Relaxed structures: I4/mmm Bi2O2Te(103) on R-3m CsICl2(12-32)

2 cells of Bi2O2Te(103) on 1 of CsICl2(12-32), with [010] along [2-201]; the film is strained by +4.8% and −2.3% in the plane and −0.9% along its normal. The learned potential PET-MAD placed the film on the substrate, for up to three pairs of terminations. DFT then relaxed up to 6 Å on each side of the interface, with the rest of the substrate held and the rest of the film rigid, and the same atoms of each slab alone.

The interface (32 Bi, 20 Cl, 10 Cs, 10 I, 32 O and 16 Te atoms), relaxed in r2SCAN+rVV10:
120
Lattice="8.2779 0 0 -2.4612 8.5779 0 0 0 56" pbc="T T F"
Cl 5.348 4.786 6.91
I 4.004 6.817 7.631
Cs -0.14 6.771 7.994
Cl 5.125 0.281 8.455
Cl 0.815 1.179 8.84
I -0.512 3.172 9.673
Cs 3.674 3.181 9.783
Cl 6.451 5.209 10.559
Cl 1.817 6.065 10.897
Cs 4.678 8.162 11.641
I 0.557 8.143 11.717
Cl 1.762 1.639 12.511
Cl 5.397 2.466 12.833
Cs 0 4.534 13.64
I 4.139 4.534 13.64
Cl 2.88 6.602 14.447
Cl -1.762 7.429 14.77
Cs 3.58 0.919 15.577
I 7.719 0.919 15.577
Cl 6.46 2.987 16.384
Cl 1.818 3.814 16.706
I 0.559 5.882 17.513
Cs 4.698 5.882 17.513
Cl -0.699 7.95 18.32
Cl 5.398 0.199 18.643
Cs 0 2.267 19.45
I 4.139 2.267 19.45
Cl 2.88 4.335 20.257
Cl 6.64 5.1 20.674
Cs 1.117 7.26 21.385
I 5.302 7.165 21.453
Cl 6.465 0.657 22.174
Cl 1.688 1.677 22.433
Cs 4.783 3.499 23.245
I 0.465 3.465 23.899
Cs -2.322 8.367 25.216
Cl 3.436 5.74 25.309
I 2.011 7.908 25.257
Cl -0.781 5.13 25.383
Cl 3.232 1.523 25.518
O 1.526 3.231 27.867
O 5.673 3.203 27.889
Bi 5.603 5.35 28.404
Bi 1.478 5.372 28.383
Bi 3.31 2.335 28.577
Te -0.582 7.996 28.556
Te 3.638 8.007 28.6
Bi 7.464 2.375 28.661
O -0.537 4.58 29.176
O 3.594 4.561 29.166
O 1.559 5.739 30.602
O 5.696 5.729 30.616
Bi 5.615 8.023 31.088
Bi 1.496 8.022 31.157
Te 1.915 2.15 31.308
Te 6.058 2.162 31.324
Bi -0.574 4.985 31.471
Bi 3.542 4.966 31.457
O -0.509 7.147 32.044
O 3.576 7.154 32.042
O 1.524 8.457 33.495
O 5.663 8.457 33.495
Bi -0.216 2.127 34.091
Bi 3.922 2.127 34.091
Te 1.677 4.864 34.197
Te 5.816 4.864 34.197
Bi -0.575 7.602 34.302
Bi 3.564 7.602 34.302
O 1.826 1.273 34.9
O 5.965 1.273 34.9
O -0.276 2.563 36.369
O 3.863 2.563 36.369
Bi -0.339 4.811 36.966
Bi 3.8 4.811 36.966
Te 1.555 7.547 37.071
Te 5.694 7.547 37.071
Bi 1.764 1.708 37.177
Bi 5.902 1.708 37.177
O 1.704 3.956 37.774
O 5.843 3.956 37.774
O -0.399 5.247 39.244
O 3.74 5.247 39.244
Bi -0.462 7.495 39.841
Bi 3.677 7.495 39.841
Te -0.246 1.653 39.946
Te 3.893 1.653 39.946
Bi 1.641 4.392 40.052
Bi 5.78 4.392 40.052
O 1.581 6.64 40.649
O 5.72 6.64 40.649
O -0.521 7.93 42.119
O 3.618 7.93 42.119
Bi 1.877 1.6 42.715
Bi 6.016 1.6 42.715
Te -0.368 4.337 42.821
Te 3.771 4.337 42.821
Bi 1.518 7.075 42.926
Bi 5.657 7.075 42.926
O 3.92 0.746 43.523
O 8.059 0.746 43.523
O 1.853 2.065 44.975
O 5.992 2.065 44.975
Bi 1.837 4.24 45.499
Bi 5.976 4.24 45.499
Te -0.576 7.05 45.683
Te 3.563 7.05 45.683
Bi -0.281 1.19 45.91
Bi 3.857 1.19 45.91
O -0.267 3.473 46.353
O 3.872 3.473 46.353
O 1.823 4.633 47.793
O 5.962 4.633 47.793
Bi 2.117 6.87 48.338
Bi 6.256 6.87 48.338
Te 1.879 1.178 48.483
Te 6.018 1.178 48.483
Bi -0.202 3.84 48.555
Bi 3.937 3.84 48.555
O -0.269 5.965 49.1
O 3.87 5.965 49.1

The strained slab of I4/mmm Bi2O2Te(103) alone (32 Bi, 32 O and 16 Te atoms), relaxed in r2SCAN+rVV10:
80
Lattice="8.2779 0 0 -2.4612 8.5779 0 0 0 34.56" pbc="T T F"
O 1.552 3.229 6.667
O 5.691 3.23 6.667
Bi 1.481 5.367 7.228
Bi 5.62 5.367 7.228
Te -0.568 7.987 7.292
Te 3.571 7.987 7.292
Bi 3.297 2.327 7.425
Bi 7.436 2.327 7.425
O -0.531 4.56 7.993
O 3.607 4.56 7.993
O 1.565 5.728 9.419
O 5.704 5.729 9.42
Bi 1.582 8.02 9.88
Bi 5.721 8.02 9.88
Te 1.898 2.151 10.094
Te 6.036 2.151 10.094
Bi -0.552 4.968 10.272
Bi 3.587 4.968 10.272
O -0.554 7.147 10.808
O 3.585 7.147 10.808
O 1.521 8.453 12.268
O 5.66 8.453 12.268
Bi -0.22 2.123 12.865
Bi 3.919 2.123 12.865
Te 1.674 4.859 12.97
Te 5.813 4.859 12.97
Bi -0.578 7.598 13.076
Bi 3.561 7.598 13.076
O 1.823 1.269 13.673
O 5.962 1.269 13.673
O -0.279 2.559 15.143
O 3.86 2.559 15.143
Bi -0.342 4.807 15.739
Bi 3.797 4.807 15.739
Te 1.552 7.543 15.845
Te 5.69 7.543 15.845
Bi 1.76 1.704 15.95
Bi 5.899 1.704 15.95
O 1.701 3.952 16.547
O 5.84 3.952 16.547
O -0.402 5.243 18.017
O 3.737 5.243 18.017
Bi -0.465 7.491 18.614
Bi 3.674 7.491 18.614
Te -0.249 1.649 18.719
Te 3.89 1.649 18.719
Bi 1.638 4.388 18.825
Bi 5.777 4.388 18.825
O 1.578 6.636 19.422
O 5.717 6.636 19.422
O -0.524 7.926 20.892
O 3.614 7.926 20.892
Bi 1.874 1.596 21.488
Bi 6.013 1.596 21.488
Te -0.371 4.333 21.594
Te 3.768 4.333 21.594
Bi 1.515 7.071 21.7
Bi 5.654 7.071 21.7
O 3.917 0.742 22.297
O 8.056 0.742 22.297
O 1.85 2.061 23.748
O 5.989 2.061 23.748
Bi 1.834 4.237 24.273
Bi 5.973 4.237 24.273
Te -0.579 7.046 24.457
Te 3.56 7.046 24.457
Bi -0.285 1.186 24.683
Bi 3.854 1.186 24.683
O -0.27 3.469 25.126
O 3.869 3.469 25.126
O 1.819 4.629 26.566
O 5.958 4.629 26.566
Bi 2.114 6.866 27.112
Bi 6.253 6.866 27.112
Te 1.876 1.174 27.256
Te 6.015 1.174 27.256
Bi -0.205 3.836 27.328
Bi 3.934 3.836 27.328
O -0.272 5.961 27.874
O 3.867 5.961 27.874
